Relaxed surfaces of Pt5Te11IrI4Cu4 (C2/m)

Miller indices refer to the conventional cell with roughly a = 13.9 Å, b = 8.0 Å, c = 23.6 Å, beta = 90.0°. A slab's termination, or an adsorbate's site, needn't be the most stable one. Unless it was free, the lattice is the bulk crystal's, which may come from another functional.

A (001) slab (8 Cu, 8 I, 2 Ir, 10 Pt and 22 Te atoms), relaxed in r2SCAN with the first 27 atoms held:
50
Lattice="8.0163 0 0 3.9952 6.9498 0 0 0 34.8835" pbc="T T F"
I 1.963 1.136 11.036
I 5.967 1.137 11.041
I 3.96 4.606 11.041
I 7.967 4.61 11.028
Te 7.956 2.33 14.268
Te 5.985 5.736 14.268
Te 9.957 5.761 14.264
Pt 11.977 6.93 15.615
Ir 6.058 3.505 15.717
Pt 9.917 3.497 15.675
Pt 7.974 6.855 15.675
Te 2.005 1.16 16.891
Te 5.944 1.171 16.913
Te 3.977 4.57 16.913
Te 7.89 4.565 17.072
Te 4.003 2.316 19.603
Te 8.011 2.339 19.614
Te 6.02 5.779 19.614
Te 10.025 5.8 19.64
Pt 0 0 20.994
Pt 4.008 0 20.994
Pt 1.998 3.475 20.994
Pt 6.006 3.475 20.994
Te 1.987 1.149 22.348
Te 5.991 1.171 22.374
Te 4.001 4.611 22.374
Te 8.008 4.634 22.385
I 3.966 2.295 7.137
I 7.974 2.293 7.141
I 5.962 5.77 7.141
I 9.974 5.771 7.144
Cu 1.963 1.136 8.446
Cu 5.968 1.137 8.449
Cu 3.96 4.607 8.449
Cu 7.967 4.61 8.44
Cu 3.965 2.294 9.726
Cu 7.973 2.291 9.734
Cu 5.96 5.771 9.734
Cu 9.977 5.772 9.736
Te 4.112 2.379 25.07
Te 8.03 2.366 25.246
Te 6.053 5.782 25.246
Te 10.004 5.789 25.271
Ir 5.937 3.435 26.43
Pt 4.031 0.103 26.485
Pt 2.098 3.443 26.485
Pt 0.028 0.016 26.563
Te 2.054 1.188 27.921
Te 6.013 1.217 27.916
Te 4.052 4.607 27.916

A (001) slab (8 Cu, 8 I, 2 Ir, 10 Pt and 22 Te atoms), relaxed in r2SCAN with the first 27 atoms held:
50
Lattice="8.0163 0 0 3.9952 6.9498 0 0 0 34.8835" pbc="T T F"
I 3.966 2.295 5.887
I 7.974 2.293 5.891
I 5.962 5.77 5.891
I 9.974 5.771 5.894
Cu 1.963 1.136 7.196
Cu 5.968 1.137 7.199
Cu 3.96 4.607 7.199
Cu 7.967 4.61 7.19
Cu 3.965 2.294 8.476
Cu 7.973 2.291 8.484
Cu 5.96 5.771 8.484
Cu 9.977 5.772 8.486
I 1.963 1.136 9.786
I 5.967 1.137 9.791
I 3.96 4.606 9.791
I 7.967 4.61 9.778
Te 7.956 2.33 13.018
Te 5.985 5.736 13.018
Te 9.957 5.761 13.014
Pt 9.917 3.497 14.425
Pt 7.974 6.855 14.425
Pt 11.977 6.93 14.365
Ir 6.058 3.505 14.467
Te 2.005 1.16 15.641
Te 5.944 1.171 15.663
Te 3.977 4.57 15.663
Te 7.89 4.565 15.822
Te 3.999 2.314 18.532
Te 8.006 2.335 18.541
Te 6.014 5.777 18.541
Te 10.016 5.795 18.564
Pt 6.003 3.473 19.929
Pt 10.01 3.473 19.929
Pt 8 6.947 19.929
Pt 12.008 6.948 19.927
Te 1.988 1.151 21.291
Te 5.992 1.169 21.315
Te 3.999 4.612 21.315
Te 8.006 4.632 21.326
Te 4.111 2.378 24.017
Te 8.029 2.366 24.19
Te 6.052 5.782 24.19
Te 10.004 5.788 24.215
Pt 4.03 0.103 25.429
Pt 2.098 3.442 25.429
Ir 5.937 3.435 25.375
Pt 0.027 0.016 25.508
Te 2.053 1.188 26.866
Te 6.013 1.216 26.861
Te 4.051 4.607 26.861

A (001) slab (8 Cu, 8 I, 2 Ir, 10 Pt and 22 Te atoms), relaxed in r2SCAN with the first 23 atoms held:
50
Lattice="8.0163 0 0 3.9952 6.9498 0 0 0 34.8835" pbc="T T F"
Te 2.054 1.188 5.712
Te 6.013 1.217 5.717
Te 4.052 4.607 5.717
Pt 0.028 0.016 7.07
Pt 4.031 0.103 7.149
Pt 2.098 3.443 7.149
Ir 5.937 3.435 7.204
Te 8.03 2.366 8.387
Te 6.053 5.782 8.387
Te 10.004 5.789 8.362
Te 4.112 2.379 8.563
Te 8.008 4.634 11.249
Te 1.987 1.149 11.285
Te 5.991 1.171 11.26
Te 4.001 4.611 11.26
Pt 0 0 12.64
Pt 4.008 0 12.64
Pt 1.998 3.475 12.64
Pt 6.006 3.475 12.64
Te 4.003 2.316 14.03
Te 8.011 2.339 14.019
Te 6.02 5.779 14.019
Te 10.025 5.8 13.994
Te 7.9 4.571 16.727
Te 2.008 1.162 16.918
Te 5.957 1.169 16.893
Te 3.983 4.582 16.893
Ir 6.071 3.513 18.083
Pt 9.916 3.505 18.136
Pt 7.981 6.85 18.136
Pt 11.983 6.933 18.211
Te 7.96 2.341 19.563
Te 5.996 5.735 19.563
Te 9.959 5.763 19.568
I 1.962 1.135 23.137
I 5.967 1.136 23.138
I 3.958 4.608 23.138
I 7.967 4.61 23.145
Cu 3.965 2.294 24.445
Cu 7.974 2.292 24.439
Cu 5.961 5.771 24.439
Cu 9.973 5.77 24.44
Cu 1.961 1.134 25.727
Cu 5.97 1.135 25.728
Cu 3.959 4.61 25.728
Cu 7.967 4.61 25.732
I 3.965 2.294 27.033
I 7.974 2.294 27.032
I 5.963 5.77 27.032
I 9.973 5.77 27.032

A (001) slab with H added as an adsorbate (8 Cu, 1 H, 8 I, 2 Ir, 10 Pt and 22 Te atoms), relaxed in r2SCAN with the first 27 atoms held:
51
Lattice="8.0163 0 0 3.9952 6.9498 0 0 0 34.8835" pbc="T T F"
I 3.966 2.295 5.887
I 7.974 2.293 5.891
I 5.962 5.77 5.891
I 9.974 5.771 5.894
Cu 1.963 1.136 7.196
Cu 5.968 1.137 7.199
Cu 3.96 4.607 7.199
Cu 7.967 4.61 7.19
Cu 3.965 2.294 8.476
Cu 7.973 2.291 8.484
Cu 5.96 5.771 8.484
Cu 9.977 5.772 8.486
I 1.963 1.136 9.786
I 5.967 1.137 9.791
I 3.96 4.606 9.791
I 7.967 4.61 9.778
Te 7.956 2.33 13.018
Te 5.985 5.736 13.018
Te 9.957 5.761 13.014
Pt 9.917 3.497 14.425
Pt 7.974 6.855 14.425
Pt 11.977 6.93 14.365
Ir 6.058 3.505 14.467
Te 2.005 1.16 15.641
Te 5.944 1.171 15.663
Te 3.977 4.57 15.663
Te 7.89 4.565 15.822
Te 3.991 2.309 18.54
Te 7.997 2.328 18.544
Te 6.004 5.773 18.544
Te 9.998 5.785 18.556
Pt 5.995 3.469 19.932
Pt 10.001 3.464 19.932
Pt 7.987 6.945 19.932
Pt 11.992 6.939 19.919
Te 1.961 1.135 21.288
Te 5.975 1.166 21.32
Te 3.989 4.598 21.32
Te 8.001 4.629 21.323
Te 4.107 2.376 23.869
Te 8.061 2.38 24.129
Te 6.08 5.803 24.129
Te 10.025 5.8 24.153
Ir 6 3.471 25.345
Pt 0.051 0.029 25.433
Pt 4.06 0.133 25.354
Pt 2.139 3.453 25.354
H 7.023 4.063 26.424
Te 2.079 1.203 26.787
Te 6.024 1.212 26.792
Te 4.053 4.619 26.792

A (001) slab with H added as an adsorbate (8 Cu, 1 H, 8 I, 2 Ir, 10 Pt and 22 Te atoms), relaxed in r2SCAN with the first 27 atoms held:
51
Lattice="8.0163 0 0 3.9952 6.9498 0 0 0 34.8835" pbc="T T F"
I 3.966 2.295 5.887
I 7.974 2.293 5.891
I 5.962 5.77 5.891
I 9.974 5.771 5.894
Cu 1.963 1.136 7.196
Cu 5.968 1.137 7.199
Cu 3.96 4.607 7.199
Cu 7.967 4.61 7.19
Cu 3.965 2.294 8.476
Cu 7.973 2.291 8.484
Cu 5.96 5.771 8.484
Cu 9.977 5.772 8.486
I 1.963 1.136 9.786
I 5.967 1.137 9.791
I 3.96 4.606 9.791
I 7.967 4.61 9.778
Te 7.956 2.33 13.018
Te 5.985 5.736 13.018
Te 9.957 5.761 13.014
Pt 9.917 3.497 14.425
Pt 7.974 6.855 14.425
Pt 11.977 6.93 14.365
Ir 6.058 3.505 14.467
Te 2.005 1.16 15.641
Te 5.944 1.171 15.663
Te 3.977 4.57 15.663
Te 7.89 4.565 15.822
Te 3.997 2.302 18.541
Te 8.005 2.335 18.54
Te 6.006 5.766 18.547
Te 10.012 5.783 18.561
Pt 1.991 3.464 19.935
Pt 6.001 3.456 19.939
Pt 7.999 6.937 19.933
Pt 12.005 6.941 19.921
Te 1.987 1.14 21.296
Te 6.016 1.138 21.297
Te 3.996 4.593 21.329
Te 8 4.623 21.327
Te 3.972 2.496 23.975
Te 7.916 2.41 24.153
Te 5.99 5.84 24.17
Te 9.92 5.887 24.188
Pt 3.951 0.184 25.412
Ir 5.856 3.501 25.363
Pt 7.97 0.077 25.485
Pt 9.969 3.54 25.465
H 8.9 4.121 26.471
Te 1.983 1.227 26.847
Te 5.937 1.281 26.842
Te 3.998 4.672 26.843

A (001) slab with S added as an adsorbate (8 Cu, 8 I, 2 Ir, 10 Pt, 1 S and 22 Te atoms), relaxed in r2SCAN with the first 27 atoms held:
51
Lattice="8.0163 0 0 3.9952 6.9498 0 0 0 34.8835" pbc="T T F"
I 3.966 2.295 5.887
I 7.974 2.293 5.891
I 5.962 5.77 5.891
I 9.974 5.771 5.894
Cu 1.963 1.136 7.196
Cu 5.968 1.137 7.199
Cu 3.96 4.607 7.199
Cu 7.967 4.61 7.19
Cu 3.965 2.294 8.476
Cu 7.973 2.291 8.484
Cu 5.96 5.771 8.484
Cu 9.977 5.772 8.486
I 1.963 1.136 9.786
I 5.967 1.137 9.791
I 3.96 4.606 9.791
I 7.967 4.61 9.778
Te 7.956 2.33 13.018
Te 5.985 5.736 13.018
Te 9.957 5.761 13.014
Pt 9.917 3.497 14.425
Pt 7.974 6.855 14.425
Pt 11.977 6.93 14.365
Ir 6.058 3.505 14.467
Te 2.005 1.16 15.641
Te 5.944 1.171 15.663
Te 3.977 4.57 15.663
Te 7.89 4.565 15.822
Te 3.999 2.314 18.5
Te 8.005 2.326 18.499
Te 6.006 5.78 18.499
Te 10.007 5.79 18.509
Pt 6 3.472 19.89
Pt 10.011 3.473 19.887
Pt 8 6.949 19.887
Pt 12.003 6.945 19.886
Te 1.991 1.152 21.249
Te 6 1.16 21.264
Te 3.996 4.623 21.264
Te 8.004 4.631 21.268
Te 7.994 2.331 23.998
Te 6.004 5.769 23.998
Te 10.018 5.797 24.02
Te 4.034 2.334 24.14
Pt 0.007 0.004 25.342
Ir 6.054 3.503 25.337
Pt 9.979 3.503 25.366
Pt 8.01 6.906 25.366
S 7.979 4.617 26.43
Te 1.996 1.155 26.745
Te 6.036 1.191 26.756
Te 4.04 4.64 26.756
